Relaxed structures: amorphous Hf68La32 oxynitride with 27% N

A learned potential made each cell by melting and quenching, and DFT then relaxed it at 0 K.

A cell of the glass, with its volume free (Hf25La12N16O44), relaxed in r2SCAN+rVV10:
97
Lattice="11.2003 0 0 0 11.2003 0 0 0 11.2003" pbc="T T T"
O 5.135 10.405 0.089
N 7.221 8.132 0.261
O 2.045 2.834 0.448
O 10.698 3.417 0.395
La 4.387 3.729 0.379
O 2.703 5.663 0.558
O 9.583 1.008 0.676
O 0.714 8.476 0.688
La 6.824 0.91 0.774
Hf 0.343 1.69 1.159
Hf 1.039 4.629 1.155
Hf 2.431 7.593 1.456
O 2.455 10.332 1.512
O 7.094 5.545 1.567
O 4.774 1.44 1.899
La 8.801 4.008 1.891
N 4.438 8.162 1.876
Hf 4.405 10.291 2.051
O 6.557 10.303 2.506
La 9.227 10.672 2.464
O 8.028 1.913 2.624
O 0.561 3.178 2.648
O 1.175 6.02 2.593
O 3.997 4.048 2.66
O 0.118 0.55 2.799
La 6.605 7.573 2.815
O 9.71 5.726 3.376
O 1.755 8.082 3.578
Hf 4.376 2.327 3.69
O 9.892 8.766 3.669
Hf 11.122 7.124 3.961
La 1.583 10.302 3.967
N 4.166 10.536 4.067
O 7.621 4.054 4.314
La 3.145 5.617 4.279
Hf 6.258 10.623 4.541
O 2.71 1.483 4.553
Hf 0.772 2.455 4.602
Hf 7.922 1.976 4.733
N 8.454 11.169 4.711
N 5.892 1.512 4.812
O 5.356 6.534 4.844
N 7.126 8.767 4.885
N 9.984 2.836 5.122
N 1.673 4.119 5.125
O 4.58 3.883 5.225
Hf 9.422 4.853 5.229
Hf 8.95 9.371 5.5
Hf 6.392 5.008 5.586
N 11.031 6.089 5.718
O 0.244 0.394 5.79
Hf 3.815 0.282 5.974
N 8.083 6.13 6.207
N 10.799 8.589 6.235
O 2.421 10.173 6.417
O 5.427 10.44 6.566
O 8.118 1.989 6.835
La 6.102 7.999 6.817
Hf 0.893 4.724 6.926
Hf 10.152 1.7 7.007
O 0.81 2.62 7.065
O 2.872 5.486 7.108
Hf 0.554 9.983 7.223
Hf 4.114 3.8 7.267
Hf 9.749 6.973 7.35
O 3.943 1.745 7.417
N 5.923 4.527 7.516
O 8.362 8.688 7.499
O 9.956 4.732 7.623
O 10.16 11.036 7.959
O 0.252 6.797 8.594
La 7.352 3.052 8.752
La 5.267 0.022 8.982
N 5.909 8.894 9.043
N 9.984 2.279 9.079
O 1.056 4.346 9.098
La 1.895 2.117 9.208
O 0.781 9.285 9.168
O 3.625 3.827 9.291
La 2.714 6.143 9.391
O 8.94 7.098 9.503
O 3.015 11.177 9.463
Hf 7.903 9.007 9.637
Hf 10.244 4.308 9.695
O 7.772 11.148 9.8
Hf 9.835 0.38 9.935
O 5.817 2.115 10.338
Hf 10.855 7.787 10.289
N 8.3 4.367 10.476
O 5.331 6.161 10.476
O 9.721 9.509 10.539
N 3.043 8.18 10.649
O 0.648 0.494 10.69
Hf 2.003 9.973 10.668
Hf 7.288 6.129 10.871
Hf 5.128 8.309 10.893
O 11.046 5.876 11.166

A cell of the glass, with its volume free (Hf25La12N16O44), relaxed in r2SCAN+rVV10:
97
Lattice="11.1573 0 0 0 11.1573 0 0 0 11.1573" pbc="T T T"
La 2.967 3.14 0.077
Hf 8.287 0.197 0.443
O 5.301 10.918 0.429
N 8.46 2.231 0.481
Hf 10.392 2.842 0.541
La 1.163 10.979 0.711
N 7.579 5.251 0.756
Hf 9.879 8.41 0.826
O 7.832 9.306 0.922
Hf 6.842 3.391 1.092
O 3.099 1.353 1.455
O 2.846 7.012 1.484
La 5.431 6.384 1.621
O 4.905 4.152 1.932
Hf 1.006 5.598 1.895
N 10.313 6.742 1.872
O 10.918 1.333 2.1
N 10.585 4.115 2.14
Hf 4.284 11.058 2.157
O 2.056 3.811 2.327
O 10.634 9.605 2.304
O 5.128 9.066 2.365
Hf 8.879 5.299 2.527
O 2.534 10.119 2.593
N 7.957 0.115 2.799
O 7.517 7.342 2.872
Hf 7.015 9.319 2.851
O 7.624 3.615 2.967
O 5.112 1.371 3.246
Hf 9.888 0.025 3.31
Hf 3.715 2.978 3.468
Hf 0.454 2.798 3.612
O 1.333 6.276 3.759
La 3.241 7.998 3.773
O 5.255 6.465 4.015
La 10.615 7.722 4.278
N 2.231 2.038 4.417
O 8.903 5.887 4.429
La 7.008 2.019 4.553
O 10.659 1.285 4.713
O 3.15 4.54 4.728
N 6.831 9.101 4.879
O 10 9.932 4.872
La 1.847 10.988 4.997
Hf 7.167 7.056 5.078
O 4.072 9.988 5.052
O 5.079 3.179 5.241
N 11.008 3.9 5.216
O 1.48 8.673 5.187
Hf 4.784 5.307 5.637
Hf 1.44 5.02 5.726
O 6.901 5.014 5.961
Hf 8.397 9.689 6.06
O 6.751 0.179 6.162
O 3.093 6.532 6.247
N 8.832 7.752 6.26
O 0.318 6.571 6.379
Hf 5.338 9.512 6.511
La 9.37 5.37 6.73
N 5.6 7.397 6.697
La 10.917 2.038 6.966
O 8.241 2.585 7.053
Hf 1.725 7.909 7.069
N 1.936 0.713 7.187
La 3.445 2.508 7.162
O 9.442 0.002 7.444
O 3.489 8.886 7.502
N 1.368 3.994 7.644
Hf 6.603 3.937 7.707
N 4.677 4.758 7.734
Hf 7.581 0.747 7.896
O 7.38 9.57 7.895
O 5.895 2.058 8.226
Hf 4.289 6.714 8.188
O 0.974 9.419 8.163
O 4.92 10.638 8.402
Hf 2.793 10.591 8.551
N 7.743 5.129 8.731
O 10.356 6.414 8.796
La 9.995 9.028 8.788
N 2.211 6.805 8.868
Hf 0.82 5.276 9.164
O 3.338 1.293 9.511
N 7.276 0.18 9.867
Hf 5.302 1.006 9.967
La 6.467 9.008 9.981
O 10.344 4.273 10.231
Hf 8.841 5.688 10.206
O 4.609 7.35 10.19
O 8.689 7.747 10.337
O 2.7 9.7 10.445
Hf 2.452 7.706 10.733
O 0.856 1.988 10.88
O 5.416 2.751 10.901
O 9.976 10.496 10.909
O 0.459 8.283 10.967
O 1.641 5.281 11.056

A cell of the glass, with its volume free (Hf25La12N16O44), relaxed in r2SCAN+rVV10:
97
Lattice="11.224 0 0 0 11.224 0 0 0 11.224" pbc="T T T"
La 6.873 1.125 0.23
Hf 5.609 8.99 0.18
Hf 10.339 3.444 0.277
O 8.379 5.054 0.405
La 2.909 4.327 0.468
O 7.381 7.717 0.511
N 0.198 1.706 0.604
N 9.19 10.373 0.738
La 2.624 0.701 0.857
O 0.94 9.868 0.894
O 8.709 2.417 1.008
O 5.699 5.155 1.195
Hf 2.554 8.093 1.167
N 6.246 10.265 1.599
O 4.714 7.981 1.65
La 9.467 6.592 1.826
N 5.864 2.245 1.938
O 3.055 6.197 1.928
O 10.561 4.42 2.099
O 0.711 7.512 2.075
O 2.782 2.793 2.179
La 7.513 3.774 2.435
Hf 8.21 10.152 2.525
Hf 5.143 6.128 2.838
O 2.717 9.241 2.841
Hf 0.281 9.327 2.897
O 3.913 0.233 2.989
La 10.82 2.084 3.126
O 9.543 8.717 3.102
O 0.869 0.089 3.201
Hf 4.896 9.578 3.232
Hf 4.439 2.248 3.328
N 7.247 6.201 3.286
O 9.052 0.412 3.441
La 1.295 5.531 3.407
O 4.687 4.384 3.9
O 6.95 9.645 4.117
N 5.155 7.642 4.236
O 8.854 3.057 4.384
O 0.612 3.689 4.601
Hf 2.34 10.91 4.551
Hf 7.129 7.68 4.743
O 10.85 6.49 4.799
O 0.907 9.151 4.808
O 3.03 1.664 4.956
O 5.835 1.93 4.956
O 4.069 9.965 5.163
La 7.964 1.057 5.344
N 2.425 6.42 5.54
La 6.137 4.183 5.815
La 9.982 4.526 5.908
O 7.86 6.032 6.081
Hf 0.821 7.47 6.112
Hf 4.2 7.458 6.063
La 2.433 3.784 6.216
O 1.821 0.026 6.496
La 4.445 0.648 6.67
N 6.33 8.301 6.662
O 9.692 0.24 6.923
O 8.006 3.056 7.008
O 4.488 2.88 7.224
N 5.024 5.863 7.167
O 0.463 3.395 7.32
O 6.704 11.042 7.322
N 11.148 6.198 7.734
Hf 7.071 6.739 7.775
N 0.855 8.841 7.835
Hf 0.335 10.799 7.768
N 3.708 8.32 7.872
Hf 5.618 9.302 8.267
Hf 8.431 11.049 8.411
O 8.618 7.831 8.603
N 2.703 4.641 8.742
O 4.209 10.721 8.754
Hf 8.111 3.255 8.93
Hf 0.625 4.624 8.86
Hf 3.882 6.457 8.92
Hf 10.624 7.79 8.904
O 7.406 5.163 9.06
Hf 4.43 3.342 9.16
Hf 2.631 9.464 9.279
N 9.951 9.992 9.299
O 9.975 3.757 9.5
N 1.305 11.085 9.542
O 8.616 1.361 9.553
O 6.308 2.704 9.648
N 5.76 7.562 9.587
O 6.971 10.025 9.88
O 4.865 5.069 10.131
O 2.524 7.527 10.319
O 3.559 2.284 10.548
Hf 8.66 8.957 10.649
O 0.748 4.644 10.933
Hf 6.69 5.895 10.867
O 10.167 7.583 10.869
Hf 10.958 11.086 10.989
O 3.633 9.675 11.199

A cell of the glass, with its volume free (Hf27La12N18O45), relaxed in r2SCAN+rVV10:
102
Lattice="11.3541 0 0 0 11.3541 0 0 0 11.3541" pbc="T T T"
O 8.004 6.686 0.049
O 7.566 0.151 0.13
O 2.557 0.273 0.345
N 3.67 7.548 0.32
O 7.53 3.028 0.426
Hf 3.902 4.838 0.724
Hf 7.328 5.108 1.033
O 0.575 6.687 1.124
O 10.062 9.458 1.213
Hf 3.596 1.7 1.448
O 9.88 1.593 1.483
La 0.282 11.306 1.477
Hf 6.019 10.338 1.608
Hf 7.915 1.391 1.667
La 11.162 3.963 1.734
O 5.666 1.118 1.86
N 3.953 9.865 1.991
O 8.955 4.399 2.123
O 6.269 8.349 2.093
O 1.583 2.129 2.166
O 4.118 3.556 2.319
Hf 4.255 7.835 2.359
O 7.814 10.727 2.498
O 3.139 6.051 2.668
N 6.208 5.584 2.821
Hf 1.132 7.024 2.974
Hf 9.149 9.336 2.958
O 8.799 7.255 3.067
O 3.699 1.101 3.602
O 11.092 8.399 3.629
O 7.809 1.709 3.738
O 2.537 8.431 3.693
N 10.218 10.912 3.802
O 1.587 11.066 3.829
Hf 4.376 4.8 3.901
Hf 6.95 7.217 3.927
O 5.565 10.664 3.904
N 11.35 5.672 3.952
Hf 3.479 10.309 3.99
Hf 5.669 1.361 4.144
La 7.93 4.091 4.131
Hf 1.865 2.017 4.215
O 5.668 3.338 4.532
O 5.135 8.019 4.476
N 2.624 3.866 4.653
Hf 0.254 9.991 4.873
Hf 9.932 6.899 4.961
O 8.236 8.774 4.981
Hf 9.529 1.061 5.051
N 11.33 2.465 5.078
N 7.889 6.043 5.492
Hf 1.002 4.75 5.69
O 4.815 5.55 5.849
O 3.564 9.942 6.047
La 6.264 9.971 5.962
N 5.354 1.027 6.145
O 2.448 1.233 6.088
O 10.889 8.354 6.126
N 8.168 0.176 6.227
O 8.634 2.967 6.151
O 1.79 6.543 6.224
O 10.954 11.296 6.327
La 3.959 3.222 6.713
N 10.624 5.707 6.672
La 3.736 7.561 6.704
Hf 0.633 1.858 7.021
Hf 7.092 1.797 7.095
Hf 6.601 5.551 7.122
La 9.293 9.729 7.335
N 1.559 3.633 7.437
Hf 9.532 4.248 7.484
N 6.127 3.637 7.632
Hf 3.643 0.085 7.686
Hf 0.431 7.194 7.83
O 5.694 7.094 8.018
O 5.483 10.47 8.14
O 10.402 2.568 8.246
O 1.516 0.646 8.418
O 8.204 5.287 8.432
O 3.992 1.784 8.645
O 2.274 7.34 8.732
N 11.083 9.022 8.658
N 7.418 1.276 9.003
O 3.042 10.122 9.211
O 8.018 9.214 9.362
Hf 0.962 10.342 9.493
O 11.315 6.513 9.68
Hf 6.793 10.752 9.697
La 1.848 2.874 9.878
La 5.824 2.962 9.971
La 9.505 1.824 10.308
La 5.986 7.432 10.339
O 11.061 0.127 10.541
Hf 1.779 6.978 10.715
La 9.848 8.017 10.808
O 2.256 5.063 10.938
O 11.205 3.289 10.996
N 5.449 9.887 11
N 5.655 5.161 11.14
O 1.349 9.094 11.107
N 3.785 2.931 11.237
Hf 3.419 9.734 11.284

A cell of the glass, with its volume free (Hf25La12N16O44), relaxed in r2SCAN+rVV10:
97
Lattice="11.1965 0 0 0 11.1965 0 0 0 11.1965" pbc="T T T"
La 5.548 3.699 0.17
O 4.706 9.096 0.16
O 7.899 10.9 0.292
N 1.038 0.765 0.508
Hf 5.855 10.859 0.495
Hf 3.219 1.44 0.748
La 9.205 1.61 0.714
O 10.345 3.694 0.66
O 7.642 3.329 0.765
N 10.067 7.274 0.869
O 1.48 8.748 0.976
Hf 5.818 7.705 1.172
N 5.287 1.44 1.301
Hf 0.985 4.018 1.45
O 1.914 5.905 1.397
O 2.948 3.323 1.512
La 8.74 5.25 1.455
La 8.753 9.147 1.914
Hf 0.495 7.286 2.103
O 6.303 9.574 2.081
O 2.947 0.002 2.154
O 4.121 7.636 2.237
Hf 0.815 0.591 2.514
N 9.988 0.084 2.582
O 7.161 7.045 2.557
O 5.502 4.594 2.831
O 11.028 5.43 2.768
Hf 3.055 9.317 2.893
O 0.826 2.563 2.99
La 3.406 5.671 3.398
O 1.226 10.086 3.539
La 5.725 2.381 3.643
O 10.434 8.051 3.553
N 8.5 4.642 3.841
O 1.88 7.693 3.755
Hf 6.79 5.671 4.241
O 7.922 9.851 4.192
O 7.955 1.79 4.325
Hf 9.182 0.201 4.397
Hf 6.097 8.797 4.431
N 4.338 9.944 4.383
Hf 9.807 6.218 4.547
O 3.632 2.006 4.566
O 5.105 6.926 4.678
Hf 0.529 8.962 5.031
Hf 9.24 3.316 5.245
N 7.959 7.053 5.225
O 10.453 1.684 5.313
La 1.568 2.783 5.454
N 10.708 4.696 5.607
O 2.722 5.118 5.605
Hf 3.793 0.308 5.653
O 6.02 4.348 5.675
O 10.158 10.077 5.728
N 1.782 0.112 6.014
O 10.483 7.508 6.08
N 6.443 9.02 6.375
O 1.744 8.343 6.55
Hf 8.587 8.614 6.515
N 5.706 1.421 6.662
La 0.941 6.063 6.95
La 4.637 6.236 6.875
O 8.539 3.096 7.144
Hf 6.571 3.235 7.319
Hf 6.447 10.79 7.324
La 10.34 0.876 7.629
O 3.194 2.312 7.598
Hf 2.023 10.04 7.609
N 4.025 10.613 7.656
N 8.441 10.626 7.694
O 0.642 3.364 7.872
O 6.341 5.196 8.215
O 2.947 5.413 8.521
N 8.406 7.999 8.552
Hf 4.492 1.323 8.773
O 0.77 11.033 8.83
Hf 2.314 3.587 8.943
O 5.08 7.588 8.856
O 6.001 2.633 9.166
O 0.22 6.499 9.277
La 10.14 3.972 9.442
Hf 6.904 6.718 9.416
Hf 4.377 9.404 9.389
N 6.189 10.634 9.411
N 2.347 8.967 9.501
Hf 8.158 9.893 9.616
O 9.656 1.801 9.653
O 8.632 5.735 10.122
Hf 9.868 7.41 10.069
O 3.583 2.617 10.188
O 3.889 0.135 10.434
La 2.403 6.789 10.442
O 10.184 9.527 10.384
O 1.29 4.187 10.557
Hf 0.956 10.151 10.67
O 7.418 8.252 10.962
O 5.811 6.087 11.127

A cell of the glass, with its volume free (Hf25La12N16O44), relaxed in r2SCAN+rVV10:
97
Lattice="11.2397 0 0 0 11.2397 0 0 0 11.2397" pbc="T T T"
N 7.327 6.022 0.218
N 6.392 10.854 0.25
Hf 9.873 2.741 0.431
O 1.343 7.897 0.407
N 5.054 4.377 0.466
O 10.032 7.007 0.568
Hf 10.673 8.908 0.844
Hf 8.332 11.124 0.83
Hf 0.784 5.935 0.924
O 3.554 9.868 0.874
O 10.705 4.372 1.215
Hf 5.435 9.162 1.212
N 4.19 7.205 1.543
N 3.405 1.966 1.595
O 8.169 3.211 1.596
N 2.32 4.689 1.594
Hf 2.422 0.181 1.727
O 9.919 1.29 1.995
La 8.615 5.559 2.024
N 0.875 9.924 2.216
Hf 4.466 5.184 2.27
Hf 2.262 8.198 2.375
O 9.342 10.006 2.49
O 7.332 0.669 2.604
N 0.805 6.898 2.798
Hf 2.217 3.202 2.933
O 1.147 1.323 3.094
N 6.372 8.933 3.096
O 3.843 10.923 3.211
La 5.126 1.657 3.291
O 6.233 5.748 3.323
Hf 10.954 11.15 3.299
Hf 8.541 2.195 3.434
N 3.97 3.724 3.784
Hf 7.718 10.29 3.901
O 8.81 6.596 4.079
O 9.644 3.654 4.303
O 2.732 8.637 4.299
Hf 6.887 7.283 4.389
O 6.958 2.691 4.619
La 11.155 5.72 4.614
O 1.275 3.814 4.687
Hf 4.505 9.61 4.678
O 6.052 11.043 4.905
N 8.823 0.696 4.982
O 11.206 10.919 5.297
O 5.277 7.941 5.445
O 8.233 9.122 5.485
La 0.056 2.207 6.009
La 8.097 4.407 6.025
Hf 6.74 1.276 6.234
La 3.347 3.699 6.177
La 1.425 9.364 6.313
O 4.791 1.637 6.373
O 7.294 6.537 6.353
O 3.669 10.184 6.399
O 2.128 1.633 6.545
O 9.979 5.865 6.616
Hf 9.335 10.662 6.63
O 3.705 5.806 6.984
O 10.36 8.976 7.031
Hf 8.919 7.587 7.221
O 7.156 2.841 7.428
O 9.668 3.127 7.483
Hf 3.497 0.638 7.641
O 1.372 4.413 7.553
La 5.428 7.259 7.712
N 7.667 0.171 7.796
O 10.355 0.663 7.988
O 1.494 7.799 7.98
Hf 2.322 6.108 8.395
N 7.525 8.495 8.449
O 1.773 10.867 8.393
Hf 8.494 1.914 8.734
La 10.61 4.811 8.799
O 3.63 2.151 8.99
O 9.421 6.765 9.011
O 4.799 10.717 9.001
O 6.049 5.402 9.172
Hf 6.708 10.083 9.449
N 3.689 7.039 9.544
Hf 0.353 0.447 9.674
O 6.811 2.189 10.018
La 2.543 9.13 10
O 8.897 3.663 10.118
O 1.303 5.363 10.178
O 0.204 2.476 10.305
Hf 8.179 7.571 10.396
Hf 6.815 4.222 10.539
O 0.109 9.929 10.485
O 9.298 0.964 10.575
N 6.036 8.343 10.636
La 4.879 1.27 10.8
La 2.456 3.306 10.769
Hf 5.079 6.527 10.912
O 1.988 0.569 10.971
N 8.767 9.389 11.174
